Relaxed structures: P63/mmc TaS2(0001) on Pnna BiTaO4(010)

6 cells of TaS2(0001) on 2 of BiTaO4(010), with [1-100] along [100]; the film is strained by −0.4% and −2.1% in the plane and +1.1% along its normal. The learned potential PET-MAD placed the film on the substrate, for up to three pairs of terminations. DFT then relaxed up to 6 Å on each side of the interface, with the rest of the substrate held and the rest of the film rigid, and the same atoms of each slab alone.

The interface (16 Bi, 64 O, 24 S and 28 Ta atoms), relaxed in r2SCAN+rVV10:
132
Lattice="0 5.6338 0 -9.9259 0 0 0 0 48" pbc="T T F"
Bi -6.349 4.12 6.822
Bi -1.386 4.12 6.822
O -5.574 2.3 7.406
O -0.611 2.3 7.406
O -9.625 4.998 7.548
O -4.662 4.998 7.548
O -7.349 3.676 8.63
O -2.386 3.676 8.63
O -7.481 0.697 8.654
O -2.518 0.697 8.654
Ta -6.215 1.939 9.206
Ta -1.252 1.939 9.206
Ta -8.792 4.866 9.29
Ta -3.829 4.866 9.29
O -9.87 3.455 9.921
O -4.907 3.455 9.921
O -4.986 0.692 9.969
O -0.023 0.692 9.969
O -7.054 2.343 10.974
O -2.091 2.343 10.974
O -7.905 5.131 11.074
O -2.942 5.131 11.074
Bi -8.566 1.409 12.171
Bi -3.603 1.409 12.171
Bi -6.323 4.225 12.171
Bi -1.36 4.225 12.171
O -7.006 0.492 13.314
O -2.043 0.492 13.314
O -7.883 3.309 13.314
O -2.92 3.309 13.314
O -9.891 2.023 14.465
O -4.928 2.023 14.465
O -4.998 4.84 14.465
O -0.035 4.84 14.465
Ta -6.204 0.765 15.11
Ta -1.241 0.765 15.11
Ta -8.685 3.582 15.11
Ta -3.722 3.582 15.11
O -7.48 2.023 15.755
O -2.517 2.023 15.755
O -7.409 4.84 15.755
O -2.446 4.84 15.755
O -5.401 0.492 16.905
O -0.438 0.492 16.905
O -9.488 3.309 16.905
O -4.525 3.309 16.905
Bi -8.805 1.409 18.049
Bi -3.842 1.409 18.049
Bi -6.084 4.225 18.049
Bi -1.121 4.225 18.049
O -5.401 2.325 19.192
O -0.438 2.325 19.192
O -9.488 5.142 19.192
O -4.525 5.142 19.192
O -7.48 0.793 20.343
O -2.517 0.793 20.343
O -7.409 3.61 20.343
O -2.446 3.61 20.343
Ta -6.204 2.052 20.988
Ta -1.241 2.052 20.988
Ta -8.685 4.869 20.988
Ta -3.722 4.869 20.988
O -9.891 0.793 21.633
O -4.928 0.793 21.633
O -4.998 3.61 21.633
O -0.035 3.61 21.633
O -7.006 2.325 22.783
O -2.043 2.325 22.783
O -7.883 5.142 22.783
O -2.92 5.142 22.783
Bi -8.566 1.409 23.927
Bi -3.603 1.409 23.927
Bi -6.323 4.225 23.927
Bi -1.36 4.225 23.927
O -6.984 0.485 25.024
O -2.019 0.485 25.022
O -7.851 3.312 25.119
O -2.889 3.308 25.127
O -9.791 1.911 26.188
O -4.831 1.9 26.2
O -5.177 4.625 26.225
O -0.207 4.635 26.201
Ta -6.09 0.652 26.812
Ta -1.11 0.659 26.804
Ta -8.688 3.581 26.945
Ta -3.733 3.556 26.956
O -7.362 2.04 27.426
O -2.397 2.017 27.424
O -7.691 5.09 27.532
O -2.72 5.07 27.528
O -5.367 0.437 28.58
O -0.377 0.45 28.571
O -9.294 3.094 28.671
O -4.301 3.05 28.691
Bi -3.477 1.102 29.106
Bi -8.447 1.184 29.131
S -9.682 2.286 32.026
S -6.375 2.287 32.008
S -3.059 2.318 32.048
S -8.028 5.087 32.016
S -4.715 5.108 32.007
S -1.411 5.111 32.009
Ta -8.022 1.334 33.583
Ta -4.716 1.345 33.582
Ta -1.415 1.341 33.592
Ta -9.69 4.177 33.585
Ta -6.363 4.175 33.578
Ta -3.065 4.2 33.599
S -9.676 2.291 35.138
S -6.376 2.293 35.136
S -3.067 2.3 35.147
S -8.025 5.099 35.146
S -4.726 5.114 35.155
S -1.404 5.109 35.161
S -9.685 0.407 38.112
S -6.377 0.407 38.112
S -3.068 0.407 38.112
S -8.031 3.224 38.112
S -4.722 3.224 38.112
S -1.414 3.224 38.112
Ta -8.033 1.337 39.671
Ta -4.724 1.337 39.671
Ta -1.416 1.337 39.671
Ta -9.687 4.154 39.671
Ta -6.379 4.154 39.671
Ta -3.07 4.154 39.671
S -9.69 0.403 41.244
S -6.381 0.403 41.244
S -3.072 0.403 41.244
S -8.035 3.22 41.244
S -4.726 3.22 41.244
S -1.418 3.22 41.244

The strained slab of P63/mmc TaS2(0001) alone (24 S and 12 Ta atoms), relaxed in r2SCAN+rVV10:
36
Lattice="0 5.6338 0 -9.9259 0 0 0 0 22.4" pbc="T T F"
S -9.691 2.286 6.586
S -6.382 2.286 6.586
S -3.074 2.285 6.586
S -8.037 5.102 6.585
S -4.728 5.102 6.585
S -1.419 5.103 6.585
Ta -8.036 1.345 8.155
Ta -4.728 1.345 8.154
Ta -1.419 1.346 8.155
Ta -9.691 4.162 8.155
Ta -6.382 4.163 8.154
Ta -3.072 4.162 8.154
S -9.69 2.287 9.715
S -6.382 2.287 9.714
S -3.074 2.286 9.715
S -8.037 5.103 9.715
S -4.728 5.103 9.715
S -1.419 5.104 9.715
S -9.692 0.42 12.689
S -6.383 0.42 12.689
S -3.075 0.42 12.689
S -8.038 3.237 12.689
S -4.729 3.237 12.689
S -1.421 3.237 12.689
Ta -8.04 1.35 14.249
Ta -4.731 1.35 14.249
Ta -1.423 1.35 14.249
Ta -9.694 4.167 14.249
Ta -6.386 4.167 14.249
Ta -3.077 4.167 14.249
S -9.696 0.416 15.822
S -6.388 0.416 15.822
S -3.079 0.416 15.822
S -8.042 3.233 15.822
S -4.733 3.233 15.822
S -1.425 3.233 15.822
